Relaxed surfaces of Ca2Ni3O8 (C2/m)

Miller indices refer to the conventional cell with roughly a = 10.9 Å, b = 5.8 Å, c = 4.9 Å, beta = 109.5°. A slab's termination, or an adsorbate's site, needn't be the most stable one. Unless it was free, the lattice is the bulk crystal's, which may come from another functional.

A (310) slab with H2O added as an adsorbate (12 Ca, 2 H, 18 Ni and 49 O atoms, net moment 6 μB), relaxed in r2SCAN+U with the first 24 atoms held:
81
Lattice="9.7505 0 0 -1.8004 10.0125 0 0 0 23.73" pbc="T T F"
O 4.625 0.716 6.8
O 9.504 0.715 6.802
O 3.238 6.071 6.773
O 8.113 6.07 6.777
O -0.689 7.042 6.826
O 4.186 7.043 6.828
Ni -1.327 8.916 6.973
Ni 3.545 8.917 6.971
O 2.133 1.671 7.196
O 7.008 1.666 7.188
Ca 3.099 3.56 7.293
Ca 7.968 3.558 7.297
Ni 3.065 0.203 7.706
Ni 7.943 0.202 7.705
O 1.946 8.498 7.88
O 6.825 8.498 7.885
O 0.185 3.26 8.126
O 5.067 3.263 8.122
Ca 1.227 6.496 8.198
Ca 6.105 6.496 8.2
Ni 0.663 1.423 8.295
Ni 5.538 1.423 8.291
O -0.352 9.729 8.471
O 4.524 9.729 8.467
O 2.206 4.582 9.004
O 7.071 4.587 9.018
O 4.069 0.844 9.248
O 8.946 0.837 9.241
Ni 0.672 3.865 9.779
Ni 5.546 3.864 9.793
O -0.216 5.624 9.753
O 4.669 5.627 9.759
O 1.34 2.168 9.881
O 6.22 2.17 9.876
Ca 3.058 8.81 10.006
Ca 7.932 8.803 10.005
O 2.154 6.744 10.493
O 7.04 6.741 10.538
Ni 3.071 5.07 10.565
Ni 7.953 5.055 10.58
O 3.999 3.457 10.723
O 8.875 3.457 10.673
Ca 8.008 1.456 11.141
Ca 3.097 1.429 11.162
O 1.464 4.546 11.369
O 6.337 4.541 11.405
Ni 0.571 6.29 11.391
Ni 5.441 6.308 11.403
O -0.185 7.991 11.401
O 4.701 8.016 11.402
O 2.128 9.263 11.973
O 7.028 9.275 11.969
O -0.904 5.465 12.125
O 3.932 5.529 12.108
O 6.539 0.565 12.714
O 1.704 0.533 12.799
Ni 5.499 8.855 12.949
Ca 7.932 7.228 12.969
Ca 3.072 7.274 13.024
Ni 0.623 8.808 12.961
Ca 4.861 3.762 13.105
O 0.933 6.892 13.107
O 5.785 6.928 13.123
O 9.095 1.804 13.245
Ca 0.24 3.803 13.236
O 4.105 1.751 13.332
Ni 0.054 0.109 13.499
Ni 4.924 0.094 13.513
O 2.512 4.014 14.026
Ni 7.514 1.356 14.224
O -0.792 8.677 14.18
O 4.124 8.748 14.163
O 6.815 3.172 14.382
O 7.738 4.129 14.407
O 1.63 9.447 14.387
O 6.465 9.586 14.382
Ni 2.635 1.223 14.454
O 1.962 3.02 14.759
H -0.496 9.58 15.467
O 1.499 0.445 15.946
H 0.658 0.821 16.225

A (310) slab (12 Ca, 18 Ni and 48 O atoms, net moment 4 μB), relaxed in r2SCAN+U with the first 24 atoms held:
78
Lattice="9.7505 0 0 -1.8004 10.0125 0 0 0 23.73" pbc="T T F"
O 4.625 0.716 6.8
O 9.504 0.715 6.802
O 3.238 6.071 6.773
O 8.113 6.07 6.777
O -0.689 7.042 6.826
O 4.186 7.043 6.828
Ni -1.327 8.916 6.973
Ni 3.545 8.917 6.971
O 2.133 1.671 7.196
O 7.008 1.666 7.188
Ca 3.099 3.56 7.293
Ca 7.968 3.558 7.297
Ni 3.065 0.203 7.706
Ni 7.943 0.202 7.705
O 1.946 8.498 7.88
O 6.825 8.498 7.885
O 0.185 3.26 8.126
O 5.067 3.263 8.122
Ca 1.227 6.496 8.198
Ca 6.105 6.496 8.2
Ni 0.663 1.423 8.295
Ni 5.538 1.423 8.291
O -0.352 9.729 8.471
O 4.524 9.729 8.467
O 2.216 4.583 9.025
O 7.079 4.559 9.017
O 4.075 0.838 9.245
O 8.944 0.844 9.23
Ni 0.676 3.869 9.789
Ni 5.55 3.86 9.793
O -0.21 5.632 9.754
O 4.67 5.62 9.778
O 1.336 2.17 9.886
O 6.213 2.169 9.876
Ca 3.058 8.801 9.997
Ca 7.929 8.778 10.058
O 7.007 6.723 10.397
O 2.166 6.729 10.535
Ni 3.086 5.064 10.594
Ni 7.943 5.086 10.569
O 4.01 3.446 10.738
O 8.891 3.488 10.746
Ca 3.102 1.406 11.133
Ca 7.972 1.459 11.118
O -0.12 7.999 11.32
O 1.47 4.539 11.383
O 6.358 4.551 11.4
Ni 0.541 6.302 11.396
Ni 5.494 6.312 11.383
O 4.711 7.992 11.379
O 6.931 9.403 11.885
O 2.124 9.246 11.972
O 3.991 5.519 12.146
O -0.979 5.589 12.123
O 1.654 0.479 12.693
O 6.5 0.54 12.743
Ca 3.021 7.265 12.93
Ni 0.569 8.76 12.904
Ni 5.514 8.835 12.909
Ca 4.886 3.699 13.049
O 6.005 6.98 13.031
Ca 0.156 3.751 13.071
O 0.884 6.872 13.128
O 9.059 1.774 13.242
O 4.12 1.71 13.326
Ni 0.01 0.054 13.435
Ni 4.9 0.034 13.536
Ca 7.994 6.689 13.85
O -0.884 8.617 14.018
O 2.483 3.949 14.074
O 4.115 8.655 14.13
Ni 7.502 1.327 14.216
Ni 2.561 1.157 14.282
O 7.755 4.174 14.391
O 1.538 9.421 14.382
O 6.443 9.558 14.356
O 6.849 3.191 14.47
O 1.813 2.908 14.592

A (310) slab with NH3 added as an adsorbate (12 Ca, 3 H, 1 N, 18 Ni and 48 O atoms, net moment 5.9 μB), relaxed in r2SCAN+U with the first 24 atoms held:
82
Lattice="9.7505 0 0 -1.8004 10.0125 0 0 0 23.73" pbc="T T F"
O 4.625 0.716 6.8
O 9.504 0.715 6.802
O 3.238 6.071 6.773
O 8.113 6.07 6.777
O -0.689 7.042 6.826
O 4.186 7.043 6.828
Ni -1.327 8.916 6.973
Ni 3.545 8.917 6.971
O 2.133 1.671 7.196
O 7.008 1.666 7.188
Ca 3.099 3.56 7.293
Ca 7.968 3.558 7.297
Ni 3.065 0.203 7.706
Ni 7.943 0.202 7.705
O 1.946 8.498 7.88
O 6.825 8.498 7.885
O 0.185 3.26 8.126
O 5.067 3.263 8.122
Ca 1.227 6.496 8.198
Ca 6.105 6.496 8.2
Ni 0.663 1.423 8.295
Ni 5.538 1.423 8.291
O -0.352 9.729 8.471
O 4.524 9.729 8.467
O 2.208 4.584 9.005
O 7.074 4.59 9.022
O 8.947 0.835 9.244
O 4.069 0.843 9.251
Ni 0.673 3.866 9.778
Ni 5.549 3.862 9.793
O -0.212 5.626 9.762
O 4.675 5.624 9.762
O 1.342 2.169 9.88
O 6.223 2.168 9.875
Ca 3.058 8.814 10.009
Ca 7.933 8.802 10.006
O 2.158 6.745 10.501
O 7.049 6.739 10.549
Ni 7.959 5.05 10.586
Ni 3.075 5.067 10.565
O 4.001 3.453 10.721
O 8.876 3.452 10.662
Ca 8.009 1.457 11.142
Ca 3.09 1.429 11.161
O 1.467 4.546 11.369
O 6.34 4.536 11.41
Ni 0.576 6.288 11.399
Ni 5.445 6.304 11.404
O -0.178 7.996 11.412
O 4.703 8.011 11.402
O 2.133 9.264 11.986
O 7.018 9.277 11.969
O -0.891 5.446 12.137
O 3.94 5.524 12.106
O 6.533 0.563 12.719
O 1.706 0.541 12.813
Ca 7.933 7.216 12.959
Ca 3.075 7.266 13.012
Ni 0.619 8.813 12.972
Ni 5.496 8.853 12.954
Ca 4.855 3.762 13.116
O 0.935 6.897 13.12
O 5.784 6.925 13.128
O 9.098 1.806 13.241
O 4.082 1.74 13.342
Ca 0.292 3.789 13.267
Ni 0.054 0.108 13.494
Ni 4.923 0.092 13.524
O 2.56 4.004 13.98
Ni 7.516 1.364 14.218
O -0.807 8.678 14.156
O 4.116 8.742 14.17
O 6.831 3.185 14.407
O 1.617 9.479 14.41
O 6.462 9.589 14.385
Ni 2.649 1.244 14.47
O 7.786 4.107 14.517
O 2.039 3.022 14.792
H -0.563 9.703 15.664
N 1.549 0.606 16.028
H 0.762 1.171 16.322
H 2.156 0.452 16.827

A (310) slab with NH3 added as an adsorbate (12 Ca, 3 H, 1 N, 18 Ni and 48 O atoms, net moment 8 μB), relaxed in r2SCAN+U with the first 24 atoms held:
82
Lattice="9.7505 0 0 -1.8004 10.0125 0 0 0 23.73" pbc="T T F"
O 4.625 0.716 6.8
O 9.504 0.715 6.802
O 3.238 6.071 6.773
O 8.113 6.07 6.777
O -0.689 7.042 6.826
O 4.186 7.043 6.828
Ni -1.327 8.916 6.973
Ni 3.545 8.917 6.971
O 2.133 1.671 7.196
O 7.008 1.666 7.188
Ca 3.099 3.56 7.293
Ca 7.968 3.558 7.297
Ni 3.065 0.203 7.706
Ni 7.943 0.202 7.705
O 1.946 8.498 7.88
O 6.825 8.498 7.885
O 0.185 3.26 8.126
O 5.067 3.263 8.122
Ca 1.227 6.496 8.198
Ca 6.105 6.496 8.2
Ni 0.663 1.423 8.295
Ni 5.538 1.423 8.291
O -0.352 9.729 8.471
O 4.524 9.729 8.467
O 2.213 4.567 9.002
O 7.071 4.584 9.012
O 4.066 0.845 9.24
O 8.951 0.822 9.252
O -0.255 5.561 9.648
Ni 0.67 3.864 9.773
Ni 5.552 3.878 9.788
O 4.682 5.658 9.76
O 1.332 2.162 9.868
O 6.216 2.179 9.88
Ca 7.996 8.816 10.039
Ca 3.048 8.796 10.084
O 2.159 6.733 10.392
Ni 3.071 5.1 10.549
O 7.062 6.763 10.534
Ni 7.972 5.072 10.558
O 4.01 3.493 10.74
O 8.882 3.458 10.714
Ca 7.986 1.445 11.123
Ca 3.047 1.48 11.126
O 4.792 8.056 11.341
O 1.494 4.523 11.359
O 6.355 4.572 11.391
Ni 0.662 6.286 11.403
Ni 5.436 6.339 11.393
O -0.087 8.029 11.512
O 7.046 9.286 12.047
O 2.077 9.447 11.963
O -0.896 5.525 12.1
O 3.894 5.64 12.098
O 6.514 0.523 12.682
O 1.515 0.815 12.84
Ca 7.931 7.289 12.884
Ni 5.449 8.827 12.933
Ca 4.956 3.787 12.966
Ni 0.685 8.938 12.988
Ca 0.068 3.796 13.101
O 5.79 6.917 13.149
O 4.211 1.816 13.218
O 8.931 1.818 13.379
Ni 4.888 0.138 13.494
O 1.249 6.704 13.453
Ni 9.712 0.194 13.584
Ca 3.43 6.659 13.949
O 3.98 8.69 14.044
Ni 2.651 1.529 14.231
Ni 7.355 1.299 14.292
O -0.773 8.673 14.277
O 7.561 4.091 14.375
O 6.367 9.553 14.42
O 6.661 3.112 14.497
O 2.105 3.378 14.467
N 0.548 5.962 14.472
O 1.537 9.743 14.478
O 3.101 4.297 14.601
H 0.033 6.649 15.021
H -0.26 8.994 15.03
H 1.249 5.563 15.101

A (310) slab with NH3 added as an adsorbate (12 Ca, 3 H, 1 N, 18 Ni and 48 O atoms, net moment 4 μB), relaxed in r2SCAN+U with the first 24 atoms held:
82
Lattice="9.7505 0 0 -1.8004 10.0125 0 0 0 23.73" pbc="T T F"
O 4.625 0.716 6.8
O 9.504 0.715 6.802
O 3.238 6.071 6.773
O 8.113 6.07 6.777
O -0.689 7.042 6.826
O 4.186 7.043 6.828
Ni -1.327 8.916 6.973
Ni 3.545 8.917 6.971
O 2.133 1.671 7.196
O 7.008 1.666 7.188
Ca 3.099 3.56 7.293
Ca 7.968 3.558 7.297
Ni 3.065 0.203 7.706
Ni 7.943 0.202 7.705
O 1.946 8.498 7.88
O 6.825 8.498 7.885
O 0.185 3.26 8.126
O 5.067 3.263 8.122
Ca 1.227 6.496 8.198
Ca 6.105 6.496 8.2
Ni 0.663 1.423 8.295
Ni 5.538 1.423 8.291
O -0.352 9.729 8.471
O 4.524 9.729 8.467
O 2.221 4.58 9.043
O 7.086 4.57 8.998
O 4.077 0.834 9.247
O 8.941 0.847 9.238
O -0.191 5.63 9.748
Ni 0.679 3.865 9.797
Ni 5.554 3.868 9.78
O 4.668 5.624 9.787
O 1.337 2.167 9.887
O 6.214 2.175 9.869
Ca 3.048 8.794 10
Ca 7.933 8.79 10.066
O 7.007 6.737 10.375
Ni 7.946 5.103 10.545
Ni 3.105 5.042 10.619
O 2.196 6.713 10.564
O 4.033 3.44 10.714
O 8.876 3.482 10.742
Ca 3.119 1.439 11.132
Ca 7.927 1.446 11.124
O -0.077 8.008 11.275
O 1.468 4.524 11.414
O 6.368 4.568 11.357
Ni 0.556 6.305 11.389
Ni 5.502 6.308 11.386
O 4.696 7.987 11.41
O 6.89 9.4 11.89
O 2.121 9.242 11.974
O -0.987 5.638 12.09
O 4.049 5.457 12.175
O 1.611 0.48 12.638
O 6.509 0.539 12.814
Ca 3.03 7.204 12.925
Ni 0.557 8.766 12.877
Ni 5.498 8.825 12.932
Ca -0.037 3.74 13.001
O 6.015 6.984 13.04
O 0.886 6.89 13.119
Ca 5.188 3.69 13.17
O 4.156 1.749 13.294
O 8.95 1.724 13.326
Ni -0.004 0.026 13.426
Ni 4.87 0.048 13.512
Ca 7.978 6.586 13.886
O -0.923 8.566 13.943
O 7.528 4.124 14.006
Ni 2.537 1.264 14.176
O 4.068 8.625 14.154
O 2.737 4.063 14.291
Ni 7.537 1.293 14.416
O 1.842 3.082 14.405
O 1.483 9.499 14.366
O 6.449 9.544 14.38
O 6.945 3.043 14.748
H 4.344 9.729 15.566
N 6.382 0.675 15.89
H 5.544 1.224 16.051
H 6.908 0.628 16.755

A (310) slab with NH3 added as an adsorbate (12 Ca, 3 H, 1 N, 18 Ni and 48 O atoms, net moment 4 μB), relaxed in r2SCAN+U with the first 24 atoms held:
82
Lattice="9.7505 0 0 -1.8004 10.0125 0 0 0 23.73" pbc="T T F"
O 4.625 0.716 6.8
O 9.504 0.715 6.802
O 3.238 6.071 6.773
O 8.113 6.07 6.777
O -0.689 7.042 6.826
O 4.186 7.043 6.828
Ni -1.327 8.916 6.973
Ni 3.545 8.917 6.971
O 2.133 1.671 7.196
O 7.008 1.666 7.188
Ca 3.099 3.56 7.293
Ca 7.968 3.558 7.297
Ni 3.065 0.203 7.706
Ni 7.943 0.202 7.705
O 1.946 8.498 7.88
O 6.825 8.498 7.885
O 0.185 3.26 8.126
O 5.067 3.263 8.122
Ca 1.227 6.496 8.198
Ca 6.105 6.496 8.2
Ni 0.663 1.423 8.295
Ni 5.538 1.423 8.291
O -0.352 9.729 8.471
O 4.524 9.729 8.467
O 2.207 4.584 9.002
O 7.073 4.589 9.02
O 8.947 0.837 9.245
O 4.069 0.844 9.251
Ni 0.672 3.867 9.776
Ni 5.548 3.863 9.793
O -0.214 5.626 9.758
O 4.674 5.625 9.758
O 1.341 2.171 9.879
O 6.222 2.169 9.877
Ca 3.056 8.816 10.007
Ca 7.93 8.805 10.005
O 2.157 6.746 10.495
O 7.049 6.74 10.547
Ni 7.958 5.05 10.584
Ni 3.074 5.069 10.56
O 4 3.453 10.721
O 8.876 3.452 10.661
Ca 8.007 1.46 11.143
Ca 3.083 1.428 11.154
O 6.337 4.539 11.408
O 1.466 4.55 11.363
Ni 0.574 6.287 11.395
Ni 5.444 6.306 11.401
O -0.181 7.994 11.41
O 4.701 8.014 11.398
O 2.129 9.262 11.985
O 7.013 9.276 11.968
O -0.888 5.443 12.133
O 3.937 5.529 12.099
O 6.527 0.564 12.719
O 1.697 0.533 12.803
Ca 7.928 7.209 12.953
Ca 3.07 7.265 13.007
Ni 0.613 8.809 12.969
Ni 5.49 8.851 12.951
Ca 4.833 3.764 13.106
O 0.932 6.892 13.118
O 5.779 6.93 13.124
O 4.069 1.734 13.342
O 9.1 1.804 13.253
Ca 0.307 3.784 13.253
Ni 0.049 0.102 13.497
Ni 4.918 0.091 13.522
O 2.554 3.987 13.955
Ni 7.513 1.358 14.219
O -0.812 8.669 14.155
O 4.109 8.741 14.166
O 6.813 3.175 14.374
O 7.749 4.12 14.431
O 1.605 9.488 14.407
O 6.456 9.584 14.384
Ni 2.644 1.246 14.469
O 2.055 3.007 14.799
H -0.541 9.686 15.673
N 1.541 0.609 16.01
H 0.728 1.158 16.264
H 2.125 0.503 16.831
